Relaxed structures from a DFT study of CH2OH adsorbed on Ru/Si-terminated CsCl-type RuSi(110)

They can include metastable forms and reference structures, such as a clean host or a free molecule. Learned potentials proposed many of the starting structures, and made any amorphous part.

A slab (CH3ORu32Si32), relaxed in rev-vdW-DF2 with the first 32 atoms held:
69
Lattice="10.1525 0 0 -3.3842 9.5719 0 0 0 22.5" pbc="T T F"
Ru 0.846 1.196 6
Si 3.384 1.196 6
Ru 5.922 1.196 6
Si 8.46 1.196 6
Si 0 3.59 6
Ru 2.538 3.59 6
Si 5.076 3.59 6
Ru 7.614 3.59 6
Ru -0.846 5.982 6
Si 1.692 5.982 6
Ru 4.23 5.982 6
Si 6.768 5.982 6
Si -1.692 8.375 6
Ru 0.846 8.375 6
Si 3.384 8.375 6
Ru 5.922 8.375 6
Si 0 0 8.072
Ru 2.538 0 8.072
Si 5.076 0 8.072
Ru 7.614 0 8.072
Ru -0.846 2.393 8.072
Si 1.692 2.393 8.072
Ru 4.23 2.393 8.072
Si 6.768 2.393 8.072
Si -1.692 4.786 8.072
Ru 0.846 4.786 8.072
Si 3.384 4.786 8.072
Ru 5.922 4.786 8.072
Ru -2.538 7.179 8.072
Si 0 7.179 8.072
Ru 2.538 7.179 8.072
Si 5.076 7.179 8.072
Ru 0.85 1.198 10.091
Ru 5.958 1.183 10.114
Ru 2.541 3.599 10.089
Ru 7.613 3.594 10.092
Ru -0.836 5.987 10.088
Ru 4.208 6.004 10.111
Ru 0.873 8.363 10.111
Ru 5.9 8.404 10.111
Si 3.375 1.199 10.184
Si 8.476 1.219 10.168
Si -0.004 3.584 10.173
Si 5.077 3.59 10.18
Si 1.68 5.968 10.205
Si 6.775 5.973 10.184
Si -1.69 8.377 10.179
Si 3.376 8.366 10.206
Ru 4.224 2.409 12.121
Ru 9.292 2.374 12.121
Ru 0.82 4.747 12.128
Ru 5.912 4.77 12.13
Ru -2.517 7.177 12.118
Ru -0.863 9.558 12.129
Si 5.024 0.052 12.192
Ru 2.538 7.189 12.201
Si 5.149 7.151 12.177
Si 1.692 2.367 12.274
Si 6.762 2.37 12.288
Si 3.369 4.785 12.256
Si 8.437 4.779 12.278
Si 0.002 7.162 12.265
Ru 4.189 9.504 12.254
Si 6.747 9.558 12.29
C 3.839 8.974 14.316
O 2.959 7.779 14.378
H 6.678 0.201 14.834
H 3.449 7.054 14.81
H 4.768 8.748 14.856

A slab (CH3ORu32Si32), relaxed in rev-vdW-DF2 with the first 32 atoms held:
69
Lattice="10.1525 0 0 -3.3842 9.5719 0 0 0 22.5" pbc="T T F"
Ru 0.846 1.196 6
Si 3.384 1.196 6
Ru 5.922 1.196 6
Si 8.46 1.196 6
Si 0 3.59 6
Ru 2.538 3.59 6
Si 5.076 3.59 6
Ru 7.614 3.59 6
Ru -0.846 5.982 6
Si 1.692 5.982 6
Ru 4.23 5.982 6
Si 6.768 5.982 6
Si -1.692 8.375 6
Ru 0.846 8.375 6
Si 3.384 8.375 6
Ru 5.922 8.375 6
Si 0 0 8.072
Ru 2.538 0 8.072
Si 5.076 0 8.072
Ru 7.614 0 8.072
Ru -0.846 2.393 8.072
Si 1.692 2.393 8.072
Ru 4.23 2.393 8.072
Si 6.768 2.393 8.072
Si -1.692 4.786 8.072
Ru 0.846 4.786 8.072
Si 3.384 4.786 8.072
Ru 5.922 4.786 8.072
Ru -2.538 7.179 8.072
Si 0 7.179 8.072
Ru 2.538 7.179 8.072
Si 5.076 7.179 8.072
Ru 0.842 1.199 10.091
Ru 5.925 1.195 10.086
Ru 2.539 3.59 10.085
Ru 7.619 3.59 10.092
Ru -0.874 6.003 10.11
Ru 4.23 5.987 10.093
Ru 0.848 8.372 10.094
Ru 5.952 8.355 10.111
Si 3.386 1.2 10.173
Si 8.463 1.198 10.182
Si 0 3.587 10.181
Si 5.073 3.584 10.178
Si 1.694 5.985 10.181
Si 6.756 5.967 10.203
Si -1.682 8.389 10.2
Si 3.385 8.373 10.183
Ru 2.547 0.02 12.122
Ru 7.617 0.001 12.117
Ru -0.847 2.395 12.134
Ru 4.226 2.384 12.12
Ru 0.845 4.789 12.114
Ru 5.905 4.761 12.124
Ru 2.539 7.176 12.133
Si 0.003 0.015 12.247
Si -1.69 4.78 12.237
Ru 7.601 7.164 12.241
Si 5.086 0.002 12.278
Si 1.691 2.403 12.288
Si 6.762 2.381 12.28
Si 3.374 4.774 12.277
Si 0.006 7.187 12.253
Si 5.068 7.177 12.253
C 7.62 7.065 14.46
H 6.774 6.448 14.782
H -1.589 6.583 14.753
H -1.89 8.853 14.885
O -2.694 8.327 15.057

A slab (CH3ORu32Si32), relaxed in rev-vdW-DF2 with the first 32 atoms held:
69
Lattice="10.1525 0 0 -3.3842 9.5719 0 0 0 22.5" pbc="T T F"
Ru 0.846 1.196 6
Si 3.384 1.196 6
Ru 5.922 1.196 6
Si 8.46 1.196 6
Si 0 3.59 6
Ru 2.538 3.59 6
Si 5.076 3.59 6
Ru 7.614 3.59 6
Ru -0.846 5.982 6
Si 1.692 5.982 6
Ru 4.23 5.982 6
Si 6.768 5.982 6
Si -1.692 8.375 6
Ru 0.846 8.375 6
Si 3.384 8.375 6
Ru 5.922 8.375 6
Si 0 0 8.072
Ru 2.538 0 8.072
Si 5.076 0 8.072
Ru 7.614 0 8.072
Ru -0.846 2.393 8.072
Si 1.692 2.393 8.072
Ru 4.23 2.393 8.072
Si 6.768 2.393 8.072
Si -1.692 4.786 8.072
Ru 0.846 4.786 8.072
Si 3.384 4.786 8.072
Ru 5.922 4.786 8.072
Ru -2.538 7.179 8.072
Si 0 7.179 8.072
Ru 2.538 7.179 8.072
Si 5.076 7.179 8.072
Ru 0.841 1.189 10.087
Ru 5.919 1.2 10.098
Ru 2.534 3.574 10.063
Ru 7.611 3.591 10.085
Ru -0.844 5.988 10.093
Ru 4.209 6.011 10.086
Ru 0.885 8.351 10.114
Ru 5.927 8.374 10.097
Si 3.386 1.202 10.18
Si 8.464 1.2 10.18
Si 0.001 3.583 10.171
Si 5.056 3.6 10.189
Si 1.697 5.958 10.206
Si 6.769 5.983 10.178
Si -1.69 8.377 10.185
Si 3.393 8.392 10.193
Ru 2.544 0.012 12.116
Ru 7.627 0.012 12.126
Ru -0.849 2.398 12.12
Ru 4.22 2.409 12.141
Ru 0.848 4.749 12.119
Ru 5.904 4.795 12.118
Ru -2.531 7.176 12.134
Si -0.002 7.182 12.229
Ru 2.542 7.151 12.235
Si 5.085 7.17 12.202
Si 0.017 0.017 12.27
Si 5.079 0.002 12.267
Si 1.703 2.403 12.285
Si 6.767 2.406 12.268
Si 8.448 4.78 12.279
Si 3.392 4.776 12.545
C 2.815 6.708 14.318
O 3.312 5.278 14.453
H 3.54 7.347 14.837
H 4.198 5.253 14.87
H 1.861 6.714 14.856

A slab (CH3ORu32Si32), relaxed in rev-vdW-DF2 with the first 32 atoms held:
69
Lattice="10.1525 0 0 -3.3842 9.5719 0 0 0 22.5" pbc="T T F"
Ru 0.846 1.196 6
Si 3.384 1.196 6
Ru 5.922 1.196 6
Si 8.46 1.196 6
Si 0 3.59 6
Ru 2.538 3.59 6
Si 5.076 3.59 6
Ru 7.614 3.59 6
Ru -0.846 5.982 6
Si 1.692 5.982 6
Ru 4.23 5.982 6
Si 6.768 5.982 6
Si -1.692 8.375 6
Ru 0.846 8.375 6
Si 3.384 8.375 6
Ru 5.922 8.375 6
Si 0 0 8.072
Ru 2.538 0 8.072
Si 5.076 0 8.072
Ru 7.614 0 8.072
Ru -0.846 2.393 8.072
Si 1.692 2.393 8.072
Ru 4.23 2.393 8.072
Si 6.768 2.393 8.072
Si -1.692 4.786 8.072
Ru 0.846 4.786 8.072
Si 3.384 4.786 8.072
Ru 5.922 4.786 8.072
Ru -2.538 7.179 8.072
Si 0 7.179 8.072
Ru 2.538 7.179 8.072
Si 5.076 7.179 8.072
Ru 0.854 1.19 10.091
Ru 5.884 1.193 10.073
Ru 2.563 3.571 10.1
Ru 7.634 3.6 10.054
Ru -0.843 5.991 10.086
Ru 4.221 5.983 10.084
Ru 0.847 8.367 10.098
Ru 5.919 8.379 10.087
Si 3.383 1.197 10.205
Si 8.443 1.214 10.194
Si -0.001 3.591 10.171
Si 5.097 3.572 10.207
Si 1.686 5.985 10.185
Si 6.775 5.982 10.168
Si -1.689 8.37 10.179
Si 3.385 8.377 10.178
Ru 7.591 0.025 12.117
Ru -0.833 2.403 12.133
Ru 0.831 4.777 12.118
Ru 5.95 4.795 12.105
Ru 2.55 7.177 12.134
Ru 7.605 7.177 12.123
Ru -0.841 9.55 12.134
Si 5.083 0 12.196
Ru 4.207 2.426 12.191
Si 3.368 4.811 12.203
Si 6.763 9.565 12.238
Si 1.692 2.387 12.27
Si 8.434 4.745 12.307
Si -0.013 7.155 12.269
Si 5.075 7.195 12.286
Si 6.89 2.467 12.737
O 4.765 2.405 14.44
C 6.236 2.368 14.573
H 4.386 1.6 14.839
H 6.539 1.442 15.082
H 6.538 3.232 15.184

A slab (CH3ORu32Si32), relaxed in rev-vdW-DF2 with the first 32 atoms held:
69
Lattice="10.1525 0 0 -3.3842 9.5719 0 0 0 22.5" pbc="T T F"
Ru 0.846 1.196 6
Si 3.384 1.196 6
Ru 5.922 1.196 6
Si 8.46 1.196 6
Si 0 3.59 6
Ru 2.538 3.59 6
Si 5.076 3.59 6
Ru 7.614 3.59 6
Ru -0.846 5.982 6
Si 1.692 5.982 6
Ru 4.23 5.982 6
Si 6.768 5.982 6
Si -1.692 8.375 6
Ru 0.846 8.375 6
Si 3.384 8.375 6
Ru 5.922 8.375 6
Si 0 0 8.072
Ru 2.538 0 8.072
Si 5.076 0 8.072
Ru 7.614 0 8.072
Ru -0.846 2.393 8.072
Si 1.692 2.393 8.072
Ru 4.23 2.393 8.072
Si 6.768 2.393 8.072
Si -1.692 4.786 8.072
Ru 0.846 4.786 8.072
Si 3.384 4.786 8.072
Ru 5.922 4.786 8.072
Ru -2.538 7.179 8.072
Si 0 7.179 8.072
Ru 2.538 7.179 8.072
Si 5.076 7.179 8.072
Ru 0.846 1.194 10.095
Ru 5.949 1.18 10.11
Ru 2.539 3.588 10.085
Ru 7.61 3.591 10.093
Ru -0.845 5.981 10.085
Ru 4.233 5.982 10.091
Ru 0.847 8.379 10.092
Ru 5.895 8.396 10.108
Si 3.385 1.195 10.183
Si 8.47 1.214 10.196
Si 0.002 3.594 10.177
Si 5.078 3.593 10.182
Si 1.69 5.979 10.175
Si 6.766 5.982 10.183
Si -1.69 8.376 10.18
Si 3.375 8.362 10.207
Ru -0.837 2.414 12.123
Ru 4.23 2.397 12.117
Ru 0.848 4.784 12.12
Ru 5.923 4.785 12.136
Ru -2.538 7.181 12.115
Ru 2.523 7.153 12.126
Ru -0.842 9.569 12.133
Si 0.018 0.006 12.23
Si 5.078 0.001 12.242
Ru 4.243 9.559 12.233
Si 1.702 2.399 12.271
Si 6.767 2.387 12.254
Si -1.688 4.8 12.277
Si 3.385 4.78 12.283
Si -0.013 7.169 12.278
Si 5.073 7.158 12.271
C 4.381 9.366 14.433
H 8.115 0.767 14.805
H 6.118 8.503 14.761
H 3.362 9.171 14.783
O 5.174 8.3 14.915
